Relaxed structures: P63mc ZnO(11-20) on P-3m1 Ba5Ta4O15(0001)

2 cells of ZnO(11-20) on 2 of Ba5Ta4O15(0001), with [1-100] along [11-20]; the film is strained by +3.2% and −3.8% in the plane and +0.1% along its normal. The learned potential PET-MAD placed the film on the substrate, for up to three pairs of terminations. DFT then relaxed up to 6 Å on each side of the interface, with the rest of the substrate held and the rest of the film rigid, and the same atoms of each slab alone.

The interface (20 Ba, 116 O, 16 Ta and 56 Zn atoms), relaxed in r2SCAN+rVV10:
208
Lattice="5.779 0 0 0 10.0095 0 0 0 60.48" pbc="T T F"
Ba 0.001 3.341 7.914
Ba 2.891 8.345 7.914
O 1.406 0.821 8.226
O 4.361 0.809 8.23
O 2.891 3.374 8.233
O 1.471 5.813 8.23
O 4.295 5.826 8.226
O 0.001 8.378 8.233
Ta 5.777 0.002 9.076
Ta 2.888 5.006 9.076
Ba 2.888 1.669 10.243
Ba 5.777 6.674 10.243
O 5.778 1.703 10.547
O 1.416 4.152 10.546
O 4.365 4.154 10.544
O 2.888 6.708 10.547
O 1.476 9.159 10.544
O 4.305 9.156 10.546
Ta 0 3.337 11.59
Ta 2.889 8.342 11.59
Ba 0 0 12.814
O 2.889 0 12.814
O 1.445 2.502 12.814
O 4.334 2.502 12.814
O 0 5.005 12.814
Ba 2.889 5.005 12.814
O 1.445 7.507 12.814
O 4.334 7.507 12.814
Ta 2.889 1.668 14.038
Ta 0 6.673 14.038
O 1.459 0.842 15.067
O 4.32 0.842 15.067
O 2.889 3.32 15.067
O 1.431 5.847 15.067
O 4.348 5.847 15.067
O 0 8.325 15.067
Ba 0 3.337 15.312
Ba 2.889 8.341 15.312
Ta 0 0 16.516
Ta 2.889 5.005 16.516
O 0 1.644 17.372
O 1.466 4.183 17.372
O 4.313 4.183 17.372
O 2.889 6.649 17.372
O 1.424 9.187 17.372
O 4.355 9.187 17.372
Ba 2.889 1.668 17.901
Ba 0 6.673 17.901
Ba 0 3.337 19.51
Ba 2.889 8.341 19.51
O 1.424 0.822 20.039
O 4.355 0.822 20.039
O 2.889 3.361 20.039
O 1.466 5.827 20.039
O 4.313 5.827 20.039
O 0 8.365 20.039
Ta 0 0 20.896
Ta 2.889 5.005 20.896
Ba 2.889 1.668 22.1
Ba 0 6.673 22.1
O 0 1.685 22.344
O 1.431 4.162 22.344
O 4.348 4.162 22.344
O 2.889 6.689 22.344
O 1.459 9.167 22.344
O 4.32 9.167 22.344
Ta 0 3.337 23.373
Ta 2.889 8.341 23.373
Ba 0 0 24.597
O 2.889 0 24.597
O 1.445 2.502 24.597
O 4.334 2.502 24.597
O 0 5.005 24.597
Ba 2.889 5.005 24.597
O 1.445 7.507 24.597
O 4.334 7.507 24.597
Ta 2.906 1.659 25.81
Ta 5.765 6.676 25.819
O 4.359 0.865 26.785
O 4.309 5.894 26.829
O 1.52 0.795 26.893
O 2.866 3.303 26.872
O 1.395 5.847 26.918
O 0.027 8.313 26.854
Ba 0.022 3.335 27.122
Ba 2.865 8.327 27.147
Ta 5.777 0.003 28.307
Ta 2.891 5.009 28.326
O 4.385 4.264 29.036
O 4.254 9.296 28.999
O 5.747 1.642 29.088
O 1.568 4.135 29.32
O 2.958 6.593 29.298
O 1.244 9.092 29.391
Ba 2.976 1.717 29.452
Ba 5.677 6.708 29.583
Zn 1.522 4.071 31.42
Zn 1.596 9.197 31.402
O 1.545 1.093 31.64
O 1.265 5.978 31.593
Zn 2.996 6.735 31.565
O 3.399 8.563 31.626
O 3.303 3.348 31.667
Zn 3.123 1.648 32.469
O 4.251 6.082 33.02
O 0.557 8.555 33.029
O 0.473 3.561 33.067
Zn 4.373 4.129 33.062
Zn 0.462 1.596 33.154
Zn 0.387 6.584 33.195
Zn 4.418 8.983 33.168
O 4.48 0.931 33.494
Zn 1.477 4.058 34.701
Zn 3.348 6.541 34.742
Zn 1.516 9.071 34.689
O 1.555 1.056 34.772
O 3.399 3.565 34.768
O 1.443 6.033 34.758
O 3.395 8.505 34.807
Zn 3.413 1.608 35.044
O 0.543 8.553 36.348
Zn 0.549 1.565 36.384
O 0.517 3.546 36.362
Zn 4.402 4.09 36.39
O 4.383 6.059 36.363
Zn 0.513 6.575 36.396
Zn 4.412 9.019 36.388
O 4.47 0.989 36.503
O 1.509 1.036 38.008
Zn 3.405 1.558 38.008
O 3.4 3.538 38.005
Zn 1.501 4.06 38.006
O 1.509 6.041 38.008
Zn 3.405 6.562 38.008
O 3.4 8.543 38.005
Zn 1.501 9.065 38.006
O 4.399 1.036 39.626
Zn 0.515 1.558 39.626
O 0.51 3.538 39.623
Zn 4.39 4.06 39.624
O 4.399 6.041 39.626
Zn 0.515 6.562 39.626
O 0.51 8.543 39.623
Zn 4.39 9.065 39.624
O 1.509 1.036 41.243
Zn 3.405 1.558 41.243
O 3.4 3.538 41.241
Zn 1.501 4.06 41.241
O 1.509 6.041 41.243
Zn 3.405 6.562 41.243
O 3.4 8.543 41.241
Zn 1.501 9.065 41.241
O 4.399 1.036 42.861
Zn 0.515 1.558 42.861
O 0.51 3.538 42.859
Zn 4.39 4.06 42.859
O 4.399 6.041 42.861
Zn 0.515 6.562 42.861
O 0.51 8.543 42.859
Zn 4.39 9.065 42.859
O 1.509 1.036 44.479
Zn 3.405 1.558 44.479
O 3.4 3.538 44.476
Zn 1.501 4.06 44.477
O 1.509 6.041 44.479
Zn 3.405 6.562 44.479
O 3.4 8.543 44.476
Zn 1.501 9.065 44.477
O 4.399 1.036 46.096
Zn 0.515 1.558 46.096
O 0.51 3.538 46.094
Zn 4.39 4.06 46.095
O 4.399 6.041 46.096
Zn 0.515 6.562 46.096
O 0.51 8.543 46.094
Zn 4.39 9.065 46.095
O 1.509 1.036 47.714
Zn 3.405 1.558 47.714
O 3.4 3.538 47.712
Zn 1.501 4.06 47.712
O 1.509 6.041 47.714
Zn 3.405 6.562 47.714
O 3.4 8.543 47.712
Zn 1.501 9.065 47.712
O 4.386 1.045 49.337
Zn 0.502 1.567 49.304
O 0.522 3.546 49.335
Zn 4.407 4.07 49.301
O 4.386 6.05 49.337
Zn 0.502 6.572 49.304
O 0.522 8.551 49.335
Zn 4.407 9.075 49.301
O 1.494 1.032 50.931
O 3.414 3.533 50.928
O 1.494 6.036 50.931
O 3.414 8.538 50.928
Zn 3.376 1.561 50.99
Zn 1.533 4.063 50.989
Zn 3.376 6.565 50.99
Zn 1.533 9.068 50.989
Zn 0.308 1.678 52.313
Zn 4.604 4.18 52.304
Zn 0.308 6.683 52.313
Zn 4.604 9.185 52.304
O 4.357 1.012 52.559
O 0.553 3.515 52.56
O 4.357 6.017 52.559
O 0.553 8.52 52.56

The strained slab of P63mc ZnO(11-20) alone (56 O and 56 Zn atoms), relaxed in r2SCAN+rVV10:
112
Lattice="5.779 0 0 0 10.0095 0 0 0 34.56" pbc="T T F"
O 1.467 1.002 6.774
O 3.441 3.504 6.775
O 1.468 6.008 6.774
O 3.441 8.51 6.775
Zn 3.198 1.665 7.027
Zn 1.714 4.17 7.028
Zn 3.199 6.671 7.028
Zn 1.713 9.174 7.03
Zn 0.489 1.549 8.346
Zn 4.421 4.05 8.345
Zn 0.489 6.552 8.346
Zn 4.421 9.056 8.344
O 4.386 1.019 8.407
O 0.525 3.522 8.407
O 4.386 6.023 8.406
O 0.524 8.525 8.407
O 1.5 1.028 9.997
Zn 3.395 1.551 10.036
O 3.411 3.531 9.998
Zn 1.516 4.054 10.035
O 1.5 6.034 9.998
Zn 3.395 6.556 10.036
O 3.411 8.536 9.997
Zn 1.516 9.059 10.035
O 4.403 1.022 11.628
Zn 0.517 1.542 11.616
O 0.507 3.523 11.626
Zn 4.394 4.046 11.615
O 4.403 6.026 11.628
Zn 0.516 6.547 11.616
O 0.507 8.528 11.626
Zn 4.393 9.051 11.615
O 1.51 1.024 13.233
Zn 3.405 1.545 13.233
O 3.401 3.525 13.231
Zn 1.501 4.048 13.232
O 1.51 6.028 13.233
Zn 3.405 6.55 13.233
O 3.401 8.53 13.231
Zn 1.501 9.052 13.232
O 0.511 3.525 14.849
Zn 4.391 4.048 14.849
O 0.511 8.53 14.849
Zn 4.391 9.052 14.849
O 4.399 1.024 14.851
Zn 0.516 1.545 14.851
O 4.399 6.028 14.851
Zn 0.516 6.55 14.851
O 1.51 1.024 16.469
Zn 3.405 1.545 16.469
O 3.401 3.525 16.467
Zn 1.501 4.048 16.467
O 1.51 6.028 16.469
Zn 3.405 6.55 16.469
O 3.401 8.53 16.467
Zn 1.501 9.052 16.467
O 4.399 1.024 18.087
Zn 0.516 1.545 18.087
O 0.511 3.525 18.084
Zn 4.391 4.048 18.085
O 4.399 6.028 18.087
Zn 0.516 6.55 18.087
O 0.511 8.53 18.084
Zn 4.391 9.052 18.085
O 1.51 1.024 19.704
Zn 3.405 1.545 19.704
O 3.401 3.525 19.702
Zn 1.501 4.048 19.703
O 1.51 6.028 19.704
Zn 3.405 6.55 19.704
O 3.401 8.53 19.702
Zn 1.501 9.052 19.703
O 4.399 1.024 21.322
Zn 0.516 1.545 21.322
O 0.511 3.525 21.32
Zn 4.391 4.048 21.32
O 4.399 6.028 21.322
Zn 0.516 6.55 21.322
O 0.511 8.53 21.32
Zn 4.391 9.052 21.32
O 1.51 1.024 22.94
Zn 3.405 1.545 22.94
O 3.401 3.525 22.938
Zn 1.501 4.048 22.938
O 1.51 6.028 22.94
Zn 3.405 6.55 22.94
O 3.401 8.53 22.938
Zn 1.501 9.052 22.938
Zn 0.502 1.554 24.529
Zn 4.408 4.057 24.526
Zn 0.502 6.559 24.529
Zn 4.408 9.062 24.526
O 4.387 1.032 24.562
O 0.523 3.533 24.561
O 4.387 6.037 24.562
O 0.523 8.538 24.561
O 1.494 1.019 26.157
Zn 3.377 1.548 26.215
O 3.415 3.52 26.154
Zn 1.533 4.051 26.215
O 1.494 6.024 26.157
Zn 3.377 6.552 26.215
O 3.415 8.525 26.154
Zn 1.533 9.055 26.215
Zn 0.308 1.665 27.538
Zn 4.605 4.167 27.529
Zn 0.308 6.67 27.538
Zn 4.605 9.172 27.529
O 4.357 0.999 27.785
O 0.554 3.502 27.786
O 4.357 6.004 27.785
O 0.554 8.507 27.786
